Relaxed surfaces of RbTiAlO4 (Pna21)

Miller indices refer to the conventional cell with roughly a = 8.8 Å, b = 9.6 Å, c = 5.6 Å. A slab's termination, or an adsorbate's site, needn't be the most stable one. Unless it was free, the lattice is the bulk crystal's, which may come from another functional.

A (100) slab (8 Al, 32 O, 8 Rb and 8 Ti atoms), relaxed in r2SCAN:
56
Lattice="5.6184 0 0 0 9.6247 0 0 0 33.5879" pbc="T T F"
Rb 4.442 7.539 8.229
O 2.983 4.979 8.397
Ti 1.793 5.594 9.63
O 1.88 7.411 9.602
Al 4.09 4.284 9.652
O 0.001 5.154 9.673
O 4.403 2.593 9.801
O 5.397 9.313 10.115
O 2.552 0.437 10.457
Al 1.38 8.784 10.606
Ti 4.239 1.008 10.653
O 2.891 4.875 10.902
O 1.36 8.238 12.284
O 4.539 1.291 12.414
Rb 1.48 2.849 12.371
Rb 4.17 6.789 12.524
Ti 1.416 8.68 14.03
Al 4.286 0.869 14.095
O 2.776 4.484 14.334
O 0.01 5.078 14.294
O 2.607 0.393 14.366
O 5.364 9.174 14.572
O 1.958 7.187 14.902
O 4.694 2.287 15.042
Ti 4.347 4.068 15.128
Al 1.533 5.491 15.063
Rb 1.468 1.97 16.751
O 4.184 4.559 16.835
O 1.375 5.066 16.752
Rb 4.277 7.655 16.837
Al 4.342 4.134 18.525
Ti 1.537 5.557 18.46
O 1.885 7.337 18.546
O 4.767 2.438 18.686
O 2.554 0.451 19.016
O 5.416 9.232 19.222
O 2.819 4.547 19.294
O 5.585 5.141 19.254
Al 1.477 8.756 19.493
Ti 4.225 0.945 19.558
Rb 1.361 2.835 21.064
Rb 4.289 6.776 21.217
O 1.73 8.333 21.174
O 4.169 1.387 21.304
O 0.082 4.749 22.686
Ti 1.429 8.617 22.934
Al 4.189 0.841 22.982
O 5.361 9.188 23.131
O 2.587 0.312 23.473
O 1.594 7.032 23.787
O 2.81 4.471 23.915
Al 1.281 5.341 23.936
O 4.689 2.214 23.986
Ti 4.602 4.031 23.958
O 0.174 4.645 25.191
Rb 1.633 2.086 25.359

A (100) slab (8 Al, 32 O, 8 Rb and 8 Ti atoms), relaxed in r2SCAN with the first 34 atoms held:
56
Lattice="5.6184 0 0 0 9.6247 0 0 0 33.9527" pbc="T T F"
O 2.709 4.436 12.362
O 5.567 5.27 12.377
O 4.927 2.397 12.535
O 2.118 7.21 12.595
O 2.758 0.458 12.753
O 5.518 9.248 12.768
Ti 4.365 4.051 13.011
Al 1.555 5.604 13.004
O 1.511 5.497 14.75
Rb 1.407 2.048 14.784
O 4.32 4.127 14.791
Rb 4.216 7.576 14.758
Al 4.365 4.021 16.537
Ti 1.556 5.574 16.53
O 2.709 0.377 16.773
O 5.567 9.167 16.788
O 4.927 2.415 16.946
O 2.118 7.227 17.006
O 2.758 4.355 17.164
O 5.518 5.189 17.18
Ti 4.365 0.761 17.423
Al 1.555 8.833 17.416
O 4.32 0.685 19.203
Rb 1.407 2.764 19.195
Rb 4.216 6.861 19.169
O 1.511 8.94 19.161
Al 4.365 0.791 20.948
Ti 1.556 8.864 20.942
O 2.709 4.436 21.185
O 5.567 5.27 21.2
O 4.927 2.397 21.358
O 2.118 7.21 21.418
O 2.758 0.458 21.576
O 5.518 9.248 21.591
O 0.147 9.616 7.822
O 2.662 1.277 8.333
O 3.116 8.393 8.427
Ti 4.147 0.251 8.625
Al 1.66 9.426 8.605
O 1.392 9.052 10.345
O 4.403 0.605 10.389
Rb 1.505 2.619 10.471
Rb 4.251 6.985 10.512
Al 4.37 0.782 12.109
Ti 1.544 8.878 12.103
Ti 4.354 4.066 21.849
Al 1.56 5.594 21.843
Rb 1.442 2.173 23.44
Rb 4.314 7.431 23.481
O 4.201 4.24 23.608
O 1.594 5.417 23.564
Al 4.469 4.614 25.348
Ti 1.338 5.063 25.328
O 0.307 3.581 25.526
O 5.471 6.09 25.62
O 2.956 4.803 26.131
